Relaxed point defects in BaLa2Te4 (Pnma)

Each is one defect in a periodic cell, named by the atoms that it adds and removes. Nearby atoms may have rearranged, and its site needn't be the most stable one. Unless it was free, the lattice is the bulk crystal's, which may come from another functional.

La in place of one Te atom (Ba8La17Te31, charge -1), loosely relaxed in r2SCAN:
56
Lattice="0 -9.4987 0 -13.3667 0 0 0 0 -16.917" pbc="T T T"
Te -11.274 -5.955 -16.681
Te -11.261 -1.174 -16.691
Te -7.498 -5.934 -15.514
Te -7.494 -1.175 -15.519
La -5.272 -8.303 -15.295
La -5.262 -3.562 -15.271
La -0.806 -5.953 -15.112
La -0.828 -1.168 -15.147
Ba -9.829 -8.325 -14.223
Ba -9.821 -3.574 -14.228
Te -3.649 -5.943 -13.751
Te -3.655 -1.18 -13.773
Te -13.287 -3.535 -13.26
Te -13.265 -8.329 -13.221
Te -6.608 -8.317 -12.22
Te -6.612 -3.555 -12.185
Te -10.327 -5.967 -11.634
Te -10.312 -1.195 -11.624
Ba -3.1 -8.338 -11.202
Ba -3.112 -3.565 -11.152
La -7.481 -5.968 -10.311
La -7.462 -1.151 -10.29
La -11.973 -3.584 -10.177
La -11.876 -8.343 -10.036
Te -0.761 -6.001 -10.036
Te -0.753 -1.154 -9.987
Te -4.629 -5.939 -8.711
Te -4.6 -1.184 -8.711
Te -8.626 -3.566 -8.352
Te -8.777 -8.313 -8.274
La -1.661 -5.625 -7.059
Te -12.477 -3.629 -7.012
La -1.561 -1.499 -6.958
La -5.798 -8.315 -6.756
La -5.741 -3.548 -6.722
Ba -9.945 -5.821 -5.934
Ba -10.003 -1.314 -5.944
La -13.138 -8.26 -5.367
Te -2.915 -8.302 -5.411
Te -3.095 -3.568 -5.074
Te -6.667 -5.942 -4.807
Te -6.688 -1.179 -4.809
Te -0.068 -1.323 -3.669
Te -0.075 -5.799 -3.596
Te -9.91 -8.306 -3.434
Te -9.754 -3.564 -3.234
Ba -3.551 -5.961 -2.696
Ba -3.555 -1.145 -2.702
La -8.14 -1.192 -1.753
La -12.563 -8.318 -1.662
La -8.142 -5.933 -1.748
La -12.5 -3.548 -1.649
Te -5.948 -8.315 -1.536
Te -5.913 -3.564 -1.506
Te -2.116 -8.294 -0.197
Te -2.081 -3.57 -0.168

La in place of one Te atom (Ba8La17Te31, charge +2, atomic moments summing to 0.5 μB), loosely relaxed in r2SCAN:
56
Lattice="0 -9.4987 0 -13.3667 0 0 0 0 -16.917" pbc="T T T"
Te -11.29 -5.961 -16.678
Te -11.285 -1.168 -16.683
Te -7.509 -5.929 -15.502
Te -7.51 -1.185 -15.502
La -5.294 -8.309 -15.266
La -5.281 -3.558 -15.259
La -0.85 -5.927 -15.042
La -0.857 -1.185 -15.047
Ba -9.791 -8.319 -14.186
Ba -9.788 -3.568 -14.183
Te -3.683 -5.942 -13.726
Te -3.682 -1.177 -13.723
Te -13.261 -8.31 -13.189
Te -13.285 -3.55 -13.19
Te -6.605 -8.304 -12.183
Te -6.608 -3.556 -12.179
Te -10.305 -5.94 -11.621
Te -10.3 -1.192 -11.617
Ba -3.114 -8.321 -11.164
Ba -3.116 -3.566 -11.19
La -7.458 -5.938 -10.309
La -7.451 -1.169 -10.305
La -11.864 -8.315 -10.129
La -11.926 -3.566 -10.136
Te -0.738 -5.987 -9.935
Te -0.727 -1.133 -9.914
Te -4.614 -5.91 -8.651
Te -4.608 -1.211 -8.649
Te -8.657 -3.558 -8.353
Te -8.746 -8.311 -8.285
Te -12.542 -3.59 -6.974
La -1.644 -5.7 -6.946
La -1.607 -1.438 -6.923
La -5.794 -8.316 -6.705
La -5.848 -3.561 -6.668
Ba -9.947 -5.801 -5.939
Ba -9.966 -1.33 -5.938
Te -2.853 -8.311 -5.37
La -12.961 -8.298 -5.194
Te -3.129 -3.565 -5.134
Te -6.692 -5.973 -4.775
Te -6.694 -1.149 -4.773
Te -0.147 -5.79 -3.571
Te -0.132 -1.337 -3.59
Te -9.97 -8.306 -3.412
Te -9.773 -3.563 -3.213
Ba -3.588 -1.167 -2.657
Ba -3.592 -5.941 -2.646
La -8.142 -5.927 -1.728
La -8.141 -1.197 -1.726
La -12.493 -3.563 -1.59
La -12.567 -8.315 -1.523
Te -5.963 -8.314 -1.513
Te -5.934 -3.563 -1.492
Te -2.114 -8.305 -0.139
Te -2.059 -3.553 -0.129

La in place of one Te atom (Ba8La17Te31, charge +4, atomic moments summing to 0.5 μB), relaxed in r2SCAN:
56
Lattice="0 -9.4987 0 -13.3667 0 0 0 0 -16.917" pbc="T T T"
Te -11.295 -1.178 -16.677
Te -11.302 -5.962 -16.559
Te -7.497 -5.955 -15.639
Te -7.47 -1.217 -15.65
La -5.295 -8.339 -15.406
La -5.272 -3.598 -15.389
La -0.953 -1.233 -15.132
La -0.86 -5.893 -14.933
Ba -9.733 -3.508 -14.361
Ba -9.711 -8.374 -14.35
Te -3.737 -5.984 -13.791
Te -3.734 -1.201 -13.77
Te -13.322 -8.437 -13.208
Te -13.325 -3.425 -13.104
Te -6.618 -8.362 -12.299
Te -6.623 -3.556 -12.296
Te -10.144 -5.864 -11.914
Te -10.31 -1.242 -11.686
Ba -3.162 -8.299 -11.291
Ba -3.21 -3.648 -11.319
La -11.661 -8.138 -10.528
La -7.368 -5.968 -10.426
La -7.417 -1.202 -10.386
La -11.731 -3.722 -10.272
Te -0.728 -5.931 -10.164
Te -4.548 -5.973 -8.764
Te -4.408 -1.248 -8.769
Te -8.688 -3.627 -8.476
Te -8.699 -8.297 -8.432
Te -12.836 -8.771 -7.748
Te -12.677 -3.608 -7.209
La -1.627 -5.865 -7.146
La -5.823 -8.361 -6.792
La -5.867 -3.638 -6.769
La -1.686 -1.461 -6.733
Ba -10.061 -1.345 -6.118
Ba -10.059 -5.852 -6.023
Te -2.976 -8.302 -5.33
Te -3.144 -3.782 -5.249
Te -6.784 -6.025 -4.914
Te -6.759 -1.217 -4.934
La -13.182 -8.447 -4.797
Te -10.105 -8.382 -3.454
Te -0.168 -5.764 -3.513
Te -0.297 -1.565 -3.523
Te -9.853 -3.597 -3.319
Ba -3.677 -1.256 -2.699
Ba -3.606 -5.99 -2.628
La -8.149 -5.965 -1.862
La -8.178 -1.241 -1.865
Te -6 -8.365 -1.65
Te -5.975 -3.613 -1.619
La -12.475 -3.616 -1.52
La -12.56 -8.249 -1.338
Te -2.135 -8.291 -0.131
Te -2.1 -3.636 -0.115

La in place of one Ba atom (Ba7La17Te32, charge +1), relaxed in r2SCAN:
56
Lattice="0 -9.4987 0 -13.3667 0 0 0 0 -16.917" pbc="T T T"
Te -11.288 -6.022 -16.703
Te -11.283 -1.128 -16.695
Te -7.596 -6.034 -15.394
Te -7.599 -1.08 -15.397
La -5.255 -8.312 -15.248
La -0.817 -5.931 -15.141
La -5.349 -3.561 -15.138
La -0.818 -1.186 -15.148
Ba -9.887 -3.568 -14.284
La -9.762 -8.322 -14.095
Te -3.654 -5.948 -13.733
Te -3.654 -1.177 -13.726
Te -13.072 -8.31 -13.341
Te -13.317 -3.555 -13.235
Te -6.749 -8.31 -12.226
Te -6.668 -3.556 -12.157
Te -10.302 -6 -11.756
Te -10.304 -1.13 -11.754
Ba -3.214 -8.317 -11.121
Ba -3.163 -3.571 -11.143
La -7.515 -5.937 -10.251
La -11.957 -3.561 -10.211
La -7.517 -1.178 -10.248
La -11.947 -8.314 -10.141
Te -0.8 -5.951 -9.961
Te -0.803 -1.167 -9.96
Te -4.653 -5.955 -8.653
Te -4.654 -1.185 -8.656
Te -8.743 -8.308 -8.301
Te -8.757 -3.559 -8.333
Te -12.534 -3.569 -7.053
Te -12.531 -8.319 -6.991
La -1.381 -5.943 -6.777
La -1.383 -1.188 -6.778
La -5.867 -3.572 -6.671
La -5.866 -8.321 -6.641
Ba -10.206 -5.919 -5.758
Ba -10.207 -1.195 -5.758
Te -3.02 -8.312 -5.285
Te -3.028 -3.565 -5.309
Te -6.736 -5.929 -4.759
Te -6.737 -1.213 -4.76
Te -0.039 -5.914 -3.68
Te -0.039 -1.231 -3.688
Te -9.718 -8.316 -3.195
Te -9.7 -3.568 -3.156
Ba -3.527 -5.917 -2.696
Ba -3.525 -1.2 -2.696
La -12.55 -8.324 -1.817
La -12.515 -3.565 -1.759
La -8.104 -5.961 -1.672
La -8.108 -1.173 -1.673
Te -5.86 -8.321 -1.466
Te -5.888 -3.568 -1.364
Te -2.049 -8.304 -0.168
Te -2.021 -3.559 -0.173

Ba in place of one La atom (Ba17La31Te64, charge -1), relaxed in r2SCAN:
112
Lattice="13.3667 -9.4987 0 13.3667 9.4987 0 0 0 16.917" pbc="T T T"
Te 15.423 -5.938 0.163
Te 2.056 -1.193 0.167
Te 15.417 -1.169 0.171
Te 15.415 3.538 0.172
Te 19.231 -1.179 1.447
Te 19.232 3.55 1.449
Te 5.85 -1.192 1.456
Te 5.849 3.565 1.456
La 8.086 -3.563 1.686
La 21.452 -3.567 1.685
La 8.06 1.187 1.684
La 21.469 1.184 1.678
La 12.542 -5.933 1.77
La 12.534 -1.178 1.774
La 12.531 3.555 1.777
La 12.54 8.314 1.771
Ba 16.878 -3.531 2.656
Ba 3.493 1.187 2.724
Ba 16.885 1.187 2.69
Ba 16.878 5.906 2.656
Te 9.713 -5.934 3.162
Te 9.702 -1.174 3.165
Te 23.078 -1.196 3.164
Te 9.701 3.547 3.167
Te 13.39 -8.31 3.612
Te 13.399 -3.542 3.667
Te 13.408 1.188 3.685
Te 13.398 5.92 3.666
Te 6.747 -3.578 4.756
Te 20.114 -3.544 4.756
Te 6.724 1.189 4.762
Te 20.113 1.19 4.757
Te 16.461 -5.803 5.194
Te 3.094 -1.322 5.194
Te 16.39 -1.178 5.266
Te 16.39 3.552 5.267
Ba 10.176 -3.541 5.766
Ba 10.19 1.187 5.765
Ba 23.612 1.186 5.761
Ba 10.176 5.915 5.767
La 14.744 -3.569 6.742
La 5.853 -1.196 6.656
La 19.223 -1.181 6.659
La 5.854 3.578 6.655
La 19.223 3.563 6.66
La 14.743 5.942 6.742
Ba 14.847 -8.312 6.834
La 14.769 1.185 6.765
Te 12.451 -5.825 7.015
Te 12.533 -1.168 6.982
Te 12.533 3.542 6.981
Te 12.45 8.2 7.017
Te 8.695 -5.945 8.288
Te 8.738 -1.188 8.283
Te 22.06 -1.18 8.288
Te 8.74 3.562 8.281
Te 18.01 -3.56 8.638
Te 17.986 1.187 8.627
Te 18.01 5.936 8.639
Te 4.712 1.188 8.672
Te 14.211 -3.559 9.92
Te 14.195 1.188 9.921
Te 14.211 5.932 9.92
Te 14.154 -8.312 10.124
La 11.973 -1.194 10.134
La 11.972 3.572 10.134
La 11.975 -5.941 10.157
La 7.508 -3.569 10.243
La 20.874 -3.564 10.243
La 20.862 1.184 10.241
La 11.976 8.319 10.159
La 7.535 1.185 10.262
Ba 16.541 -5.943 11.144
Ba 3.173 -1.183 11.147
Ba 16.54 -1.19 11.133
Ba 16.539 3.565 11.135
Te 10.34 -3.557 11.639
Te 10.368 1.187 11.643
Te 23.677 1.187 11.647
Te 10.34 5.932 11.638
Te 6.647 -1.193 12.16
Te 20.001 -1.194 12.153
Te 6.647 3.564 12.159
Te 20.001 3.563 12.154
Te 13.323 -1.194 13.213
Te 13.323 3.565 13.216
Te 13.298 -5.91 13.257
Te 13.295 8.273 13.261
Te 17.023 -3.558 13.731
Te 3.656 1.189 13.739
Te 17.022 1.189 13.721
Te 17.021 5.933 13.735
Ba 9.849 -5.935 14.224
Ba 9.852 -1.189 14.22
Ba 23.216 -1.19 14.224
Ba 9.852 3.564 14.22
La 14.182 -8.318 15.116
La 14.193 -3.555 15.137
La 14.186 1.183 15.109
La 14.192 5.921 15.144
La 5.276 -1.186 15.225
La 18.649 -1.181 15.214
La 5.277 3.566 15.225
La 18.652 3.56 15.216
Te 7.507 -3.562 15.45
Te 20.873 -3.559 15.449
Te 7.507 1.189 15.446
Te 20.876 1.188 15.443
Te 11.306 -3.546 16.722
Te 11.312 1.189 16.712
Te 24.67 1.189 16.708
Te 11.304 5.922 16.725
